Relaxed structures: Pnma GeSe(100) on R-3m B(10-11)

4 cells of GeSe(100) on 3 of B(10-11), with [021] along [2-31-1]; the film is strained by −3.0% and −3.7% in the plane and +1.5% along its normal. The learned potential PET-MAD placed the film on the substrate, for up to three pairs of terminations. DFT then relaxed up to 6 Å on each side of the interface, with the rest of the substrate held and the rest of the film rigid, and the same atoms of each slab alone.

The interface (144 B, 40 Ge and 40 Se atoms), relaxed in r2SCAN+rVV10:
224
Lattice="-7.344 -4.4025 0 7.344 -4.4025 0 0 0 56" pbc="T T F"
B -2.446 -6.132 7.116
B 2.45 -6.132 7.116
B -4.895 -3.325 7.068
B 0.001 -3.325 7.068
B 4.897 -3.325 7.068
B 0.002 -1.73 7.116
B -0.899 -6.924 7.505
B 0.896 -6.925 7.504
B -3.347 -2.522 7.505
B -1.552 -2.523 7.504
B 1.549 -2.522 7.505
B 3.344 -2.523 7.504
B -3.322 -5.492 8.429
B -1.572 -5.492 8.431
B 1.574 -5.492 8.429
B 3.324 -5.492 8.431
B -5.786 -3.996 8.363
B -4.008 -3.996 8.364
B -0.89 -3.996 8.363
B 0.888 -3.996 8.364
B 4.006 -3.996 8.363
B 5.784 -3.996 8.364
B -0.874 -1.09 8.429
B 0.876 -1.09 8.431
B -1.005 -6.967 9.296
B 1.007 -6.967 9.295
B -3.453 -2.564 9.296
B -1.441 -2.565 9.295
B 1.443 -2.564 9.296
B 3.455 -2.565 9.295
B -4.896 -3.492 9.78
B 0 -3.492 9.78
B 4.896 -3.492 9.78
B -2.448 -6.112 9.866
B 2.448 -6.112 9.866
B 0 -1.71 9.866
B 0.001 -6.441 10.902
B -2.447 -2.038 10.902
B 2.449 -2.038 10.902
B -4.896 -4.636 10.995
B 0 -4.636 10.995
B 4.896 -4.636 10.995
B -3.453 -5.583 11.479
B -1.443 -5.583 11.479
B 1.443 -5.583 11.479
B 3.453 -5.583 11.479
B -1.005 -1.181 11.479
B 1.005 -1.181 11.479
B -0.871 -7.053 12.325
B 0.871 -7.053 12.325
B -3.319 -2.65 12.325
B -1.577 -2.65 12.325
B 1.577 -2.65 12.325
B 3.319 -2.65 12.325
B -5.767 -4.156 12.405
B -4.025 -4.156 12.405
B -0.871 -4.156 12.405
B 0.871 -4.156 12.405
B 4.025 -4.156 12.405
B 5.767 -4.156 12.405
B -3.453 -5.625 13.252
B -1.443 -5.625 13.252
B 1.443 -5.625 13.252
B 3.453 -5.625 13.252
B -1.005 -1.223 13.252
B 1.005 -1.223 13.252
B 0 -6.568 13.754
B -4.896 -4.781 13.846
B 0 -4.781 13.846
B 4.896 -4.781 13.846
B -2.448 -2.166 13.754
B 2.448 -2.166 13.754
B -2.448 -5.066 14.901
B 2.448 -5.066 14.901
B 0 -0.664 14.901
B 0 -7.682 14.992
B -2.448 -3.279 14.992
B 2.448 -3.279 14.992
B -5.901 -4.222 15.494
B -3.891 -4.222 15.494
B -1.005 -4.222 15.494
B 1.005 -4.222 15.494
B 3.891 -4.222 15.494
B 5.901 -4.222 15.494
B -3.319 -5.691 16.341
B -1.577 -5.691 16.341
B 1.577 -5.691 16.341
B 3.319 -5.691 16.341
B -0.871 -1.289 16.341
B 0.871 -1.289 16.341
B -0.871 -7.197 16.421
B 0.871 -7.197 16.421
B -3.319 -2.795 16.421
B -1.577 -2.795 16.421
B 1.577 -2.795 16.421
B 3.319 -2.795 16.421
B -5.901 -4.264 17.268
B -3.891 -4.264 17.268
B -1.005 -4.264 17.268
B 1.005 -4.264 17.268
B 3.891 -4.264 17.268
B 5.901 -4.264 17.268
B -2.445 -5.209 17.764
B 2.447 -5.198 17.766
B -0.004 -0.806 17.766
B -0.002 -7.822 17.865
B -2.447 -3.42 17.866
B 2.448 -3.412 17.865
B -4.899 -3.704 18.891
B 0.011 -3.716 18.935
B 4.886 -3.718 18.93
B -2.439 -6.325 18.995
B 2.447 -6.311 18.996
B -0.008 -1.918 19.004
B -1.018 -7.288 19.497
B 1.014 -7.267 19.476
B -3.465 -2.867 19.472
B -1.428 -2.887 19.5
B 1.433 -2.855 19.509
B 3.46 -2.858 19.499
B -5.769 -4.328 20.329
B -4.028 -4.33 20.322
B -3.311 -5.824 20.411
B -1.554 -5.846 20.421
B 1.571 -5.846 20.438
B 3.328 -5.847 20.435
B -0.848 -4.338 20.392
B 0.887 -4.321 20.394
B 4.008 -4.321 20.389
B 5.743 -4.336 20.394
B -0.9 -1.445 20.432
B 0.858 -1.419 20.428
B 0.909 -7.328 21.242
B -3.358 -2.929 21.235
B -0.902 -7.316 21.267
B -1.554 -2.924 21.267
B 1.542 -2.864 21.28
B 3.353 -2.861 21.27
B -4.895 -3.836 21.748
B 2.455 -6.545 21.791
B -2.409 -6.416 21.819
B 0.044 -3.743 21.809
B 4.854 -3.722 21.794
B -0.059 -2.042 21.832
Ge -4.831 -5.203 23.348
Ge 2.416 -5.725 23.672
Se 0.32 -4.419 23.734
Se 4.595 -4.384 23.732
Ge -1.793 -5.829 23.81
Ge -0.634 -1.252 23.791
Se 0.664 -8.084 24.349
Se -2.963 -3.725 24.255
Se 2.528 -5.968 26.188
Se -0.987 -1.781 26.287
Se 2.597 -1.907 26.517
Se -1.194 -6.096 26.631
Ge -2.962 -3.346 26.688
Ge 0.734 -7.723 26.822
Ge 0.819 -3.252 27.399
Ge 4.423 -3.243 27.445
Ge -4.808 -4.521 29.567
Ge -1.135 -4.521 29.567
Ge 2.537 -4.521 29.567
Ge 6.209 -4.521 29.567
Se -2.974 -6.225 29.829
Se 0.698 -6.225 29.829
Se -2.974 -1.823 29.829
Se 0.698 -1.822 29.829
Se -4.811 -4.024 32.105
Se -1.139 -4.024 32.105
Se 2.533 -4.024 32.105
Se 6.205 -4.024 32.105
Ge -2.976 -6.72 32.369
Ge 0.696 -6.72 32.369
Ge -2.976 -2.318 32.369
Ge 0.696 -2.318 32.369
Ge -4.816 -5.74 35.098
Ge -1.144 -5.74 35.098
Ge 2.528 -5.74 35.098
Ge -1.144 -1.337 35.098
Se -6.65 -4.036 35.365
Se -2.978 -4.036 35.365
Se 0.694 -4.036 35.365
Se 4.366 -4.036 35.365
Se -1.142 -6.238 37.633
Se 2.53 -6.238 37.633
Se -1.142 -1.835 37.633
Se 2.53 -1.835 37.633
Ge 0.695 -7.944 37.9
Ge -2.977 -3.542 37.9
Ge 0.695 -3.542 37.9
Ge 4.367 -3.542 37.9
Ge -4.808 -4.521 40.63
Ge -1.135 -4.521 40.63
Ge 2.537 -4.521 40.63
Ge 6.209 -4.521 40.63
Se -2.974 -6.225 40.893
Se 0.698 -6.225 40.893
Se -2.974 -1.823 40.893
Se 0.698 -1.822 40.893
Se -4.811 -4.024 43.169
Se -1.139 -4.024 43.169
Se 2.533 -4.024 43.169
Se 6.205 -4.024 43.169
Ge -2.976 -6.72 43.432
Ge 0.696 -6.72 43.432
Ge -2.976 -2.318 43.432
Ge 0.696 -2.318 43.432
Ge -4.852 -5.74 46.315
Ge -1.18 -5.74 46.315
Ge 2.492 -5.74 46.315
Ge -1.18 -1.337 46.315
Se -6.685 -4.01 46.507
Se -3.013 -4.01 46.507
Se 0.659 -4.01 46.507
Se 4.331 -4.01 46.507
Se -1.174 -6.223 48.824
Se 2.498 -6.223 48.824
Se -1.174 -1.821 48.824
Se 2.498 -1.821 48.824
Ge 0.661 -7.95 49.016
Ge -3.011 -3.547 49.016
Ge 0.661 -3.547 49.016
Ge 4.333 -3.547 49.016

The strained slab of Pnma GeSe(100) alone (40 Ge and 40 Se atoms), relaxed in r2SCAN+rVV10:
80
Lattice="-7.344 -4.4025 0 7.344 -4.4025 0 0 0 38.4" pbc="T T F"
Ge -4.839 -5.703 6.736
Ge -1.166 -5.705 6.736
Ge 2.506 -5.704 6.735
Ge -1.167 -1.301 6.738
Se 0.668 -8.377 6.902
Se -3.002 -3.976 6.901
Se 0.669 -3.974 6.9
Se 4.34 -3.974 6.9
Se -1.171 -6.169 9.242
Se 2.502 -6.168 9.242
Se -1.17 -1.764 9.244
Se 2.501 -1.763 9.243
Ge 0.666 -7.897 9.43
Ge -3.005 -3.494 9.429
Ge 0.667 -3.494 9.428
Ge 4.337 -3.494 9.428
Ge -4.89 -4.476 12.275
Ge -1.218 -4.476 12.275
Ge 2.454 -4.476 12.275
Ge 6.126 -4.476 12.275
Se -3.056 -6.18 12.538
Se 0.616 -6.18 12.538
Se 4.288 -6.18 12.538
Se 0.616 -1.777 12.538
Se -4.894 -3.978 14.814
Se -1.222 -3.978 14.814
Se 2.45 -3.978 14.814
Se 6.122 -3.978 14.814
Ge -3.059 -6.675 15.078
Ge 0.613 -6.675 15.078
Ge -3.059 -2.272 15.078
Ge 0.613 -2.272 15.078
Ge -4.898 -5.694 17.806
Ge -1.227 -5.694 17.806
Ge 2.446 -5.694 17.806
Ge -1.226 -1.292 17.806
Se 0.612 -8.393 18.074
Se -3.06 -3.991 18.074
Se 0.612 -3.991 18.074
Se 4.284 -3.991 18.074
Se -1.225 -6.192 20.342
Se 2.447 -6.192 20.342
Se -1.225 -1.79 20.342
Se 2.447 -1.79 20.342
Ge 0.613 -7.899 20.608
Ge -3.059 -3.496 20.608
Ge 0.613 -3.496 20.608
Ge 4.285 -3.496 20.608
Ge -4.89 -4.476 23.339
Ge -1.218 -4.476 23.339
Ge 2.454 -4.476 23.339
Ge 6.126 -4.476 23.339
Se -3.056 -6.18 23.602
Se 0.616 -6.18 23.602
Se 4.288 -6.18 23.602
Se 0.616 -1.777 23.602
Se -4.894 -3.978 25.878
Se -1.222 -3.978 25.878
Se 2.45 -3.978 25.878
Se 6.122 -3.978 25.878
Ge -3.059 -6.675 26.141
Ge 0.613 -6.675 26.141
Ge -3.059 -2.272 26.141
Ge 0.613 -2.272 26.141
Ge -4.935 -5.694 29.023
Ge -1.263 -5.694 29.023
Ge 2.409 -5.694 29.023
Ge -1.263 -1.292 29.023
Se 0.577 -8.367 29.215
Se -3.095 -3.965 29.215
Se 0.577 -3.965 29.215
Se 4.249 -3.965 29.215
Se -1.257 -6.178 31.533
Se 2.415 -6.178 31.533
Se -1.257 -1.776 31.533
Se 2.415 -1.776 31.533
Ge 0.579 -7.904 31.725
Ge -3.093 -3.502 31.725
Ge 0.579 -3.502 31.725
Ge 4.251 -3.502 31.725
